Relaxed structures from a DFT study of Ag on Ru's site at the coherent twin boundary on (111) in Ru (Fm-3m)

They can include metastable forms and reference structures, such as a clean host or a free molecule. Learned potentials proposed many of the starting structures, and made any amorphous part.

A guest at one site (AgRu191), relaxed in r2SCAN:
192
Lattice="8.0305 -4.6364 0 0 9.2729 0 0 0 34.8831" pbc="T T T"
Ru 4.015 -2.318 0.041
Ru 6.659 -2.262 0.041
Ag 0 0 0.041
Ru 2.742 0 0.041
Ru 5.354 0 0.041
Ru 4.015 2.318 0.041
Ru 6.659 2.262 0.041
Ru 1.371 2.375 0.041
Ru 0 4.636 0.041
Ru 2.677 4.636 0.041
Ru 5.288 4.636 0.041
Ru 1.371 6.898 0.041
Ru 5.37 -3.1 2.22
Ru 4.009 -0.776 2.241
Ru 6.698 -0.777 2.241
Ru 2.661 1.536 2.22
Ru 5.354 1.552 2.241
Ru 1.333 3.86 2.241
Ru 4.021 3.861 2.241
Ru 0 6.201 2.22
Ru 2.676 6.188 2.241
Ru 1.374 -0.793 2.29
Ru 0 1.587 2.29
Ru 6.656 3.843 2.29
Ru 6.694 -3.865 4.405
Ru 2.675 -1.544 4.39
Ru 5.351 -1.541 4.41
Ru 1.336 0.771 4.405
Ru 4.021 0.773 4.41
Ru 6.69 0.768 4.41
Ru 0 3.089 4.39
Ru 2.68 3.095 4.41
Ru 5.355 3.092 4.39
Ru 1.341 5.404 4.41
Ru 4.01 5.41 4.41
Ru 0 7.73 4.405
Ru 4.025 -2.324 6.638
Ru 6.69 -2.319 6.634
Ru 0 0 6.633
Ru 2.678 0.002 6.634
Ru 5.354 0 6.619
Ru 1.341 2.318 6.634
Ru 4.005 2.312 6.638
Ru 6.694 2.316 6.634
Ru 0 4.648 6.638
Ru 2.677 4.636 6.619
Ru 5.353 4.639 6.634
Ru 1.337 6.953 6.634
Ru 5.354 -3.091 8.766
Ru 1.338 -0.773 8.768
Ru 4.016 -0.773 8.768
Ru 6.692 -0.772 8.768
Ru 0 1.545 8.768
Ru 2.677 1.545 8.766
Ru 5.353 1.545 8.768
Ru 1.339 3.864 8.768
Ru 4.015 3.864 8.768
Ru 6.692 3.864 8.768
Ru 0 6.182 8.766
Ru 2.677 6.181 8.768
Ru 4.014 -2.317 10.904
Ru 6.693 -2.317 10.904
Ru 0 0 10.904
Ru 2.677 -0.001 10.904
Ru 5.354 0 10.901
Ru 1.337 2.319 10.904
Ru 4.017 2.319 10.904
Ru 6.691 2.318 10.904
Ru 0 4.635 10.904
Ru 2.677 4.636 10.901
Ru 5.353 4.635 10.904
Ru 1.34 6.955 10.904
Ru 6.691 -3.863 13.129
Ru 2.677 -1.545 13.127
Ru 5.353 -1.546 13.129
Ru 1.339 0.773 13.129
Ru 4.015 0.773 13.129
Ru 6.693 0.773 13.129
Ru 0 3.091 13.127
Ru 2.677 3.09 13.129
Ru 5.354 3.091 13.127
Ru 1.338 5.409 13.129
Ru 4.016 5.41 13.129
Ru 0 7.727 13.129
Ru 5.354 -3.091 15.292
Ru 1.338 -0.772 15.293
Ru 4.015 -0.773 15.293
Ru 6.692 -0.773 15.293
Ru 0 1.545 15.293
Ru 2.677 1.546 15.292
Ru 5.354 1.545 15.293
Ru 1.339 3.864 15.293
Ru 4.015 3.864 15.293
Ru 6.693 3.864 15.293
Ru 0 6.182 15.292
Ru 2.677 6.182 15.293
Ru 4.015 -2.318 17.482
Ru 6.692 -2.318 17.482
Ru 0 0 17.482
Ru 2.677 0 17.482
Ru 5.354 0 17.482
Ru 1.338 2.318 17.482
Ru 4.015 2.318 17.482
Ru 6.692 2.318 17.482
Ru 0 4.636 17.482
Ru 2.677 4.636 17.482
Ru 5.354 4.636 17.482
Ru 1.338 6.955 17.482
Ru 6.693 -3.864 19.671
Ru 2.677 -1.546 19.673
Ru 5.354 -1.545 19.672
Ru 1.338 0.772 19.671
Ru 4.015 0.773 19.672
Ru 6.692 0.773 19.672
Ru 0 3.091 19.673
Ru 2.677 3.091 19.672
Ru 5.354 3.091 19.673
Ru 1.339 5.409 19.672
Ru 4.015 5.409 19.672
Ru 0 7.728 19.671
Ru 5.354 -3.091 21.837
Ru 1.339 -0.773 21.836
Ru 4.015 -0.773 21.836
Ru 6.693 -0.773 21.836
Ru 0 1.546 21.836
Ru 2.677 1.545 21.837
Ru 5.353 1.546 21.836
Ru 1.338 3.864 21.836
Ru 4.016 3.863 21.836
Ru 6.691 3.863 21.836
Ru 0 6.182 21.837
Ru 2.677 6.183 21.836
Ru 4.017 -2.319 24.061
Ru 6.691 -2.318 24.061
Ru 0 0 24.061
Ru 2.677 0.001 24.061
Ru 5.354 0 24.064
Ru 1.34 2.318 24.061
Ru 4.014 2.317 24.061
Ru 6.693 2.317 24.061
Ru 0 4.638 24.061
Ru 2.677 4.636 24.064
Ru 5.353 4.638 24.061
Ru 1.337 6.953 24.061
Ru 6.692 -3.864 26.196
Ru 2.677 -1.545 26.199
Ru 5.353 -1.545 26.196
Ru 1.338 0.773 26.196
Ru 4.016 0.773 26.196
Ru 6.692 0.772 26.196
Ru 0 3.091 26.199
Ru 2.677 3.091 26.196
Ru 5.354 3.091 26.199
Ru 1.339 5.409 26.196
Ru 4.015 5.409 26.196
Ru 0 7.728 26.196
Ru 4.005 -2.312 28.327
Ru 6.694 -2.316 28.33
Ru 0 0 28.332
Ru 2.678 -0.002 28.33
Ru 5.354 0 28.346
Ru 1.337 2.32 28.33
Ru 4.025 2.324 28.327
Ru 6.69 2.319 28.33
Ru 0 4.625 28.327
Ru 2.677 4.636 28.346
Ru 5.353 4.634 28.33
Ru 1.341 6.955 28.33
Ru 5.355 -3.092 30.574
Ru 1.336 -0.771 30.559
Ru 4.021 -0.773 30.555
Ru 6.69 -0.768 30.555
Ru 0 1.543 30.559
Ru 2.675 1.544 30.574
Ru 5.351 1.541 30.555
Ru 1.341 3.869 30.555
Ru 4.01 3.863 30.555
Ru 6.694 3.865 30.559
Ru 0 6.184 30.574
Ru 2.68 6.177 30.555
Ru 6.656 -3.843 32.675
Ru 5.354 -1.552 32.724
Ru 2.661 -1.536 32.745
Ru 1.374 0.793 32.675
Ru 4.009 0.776 32.724
Ru 6.698 0.777 32.724
Ru 0 3.072 32.745
Ru 2.676 3.084 32.724
Ru 5.37 3.1 32.745
Ru 1.333 5.413 32.724
Ru 4.021 5.412 32.724
Ru 0 7.686 32.675
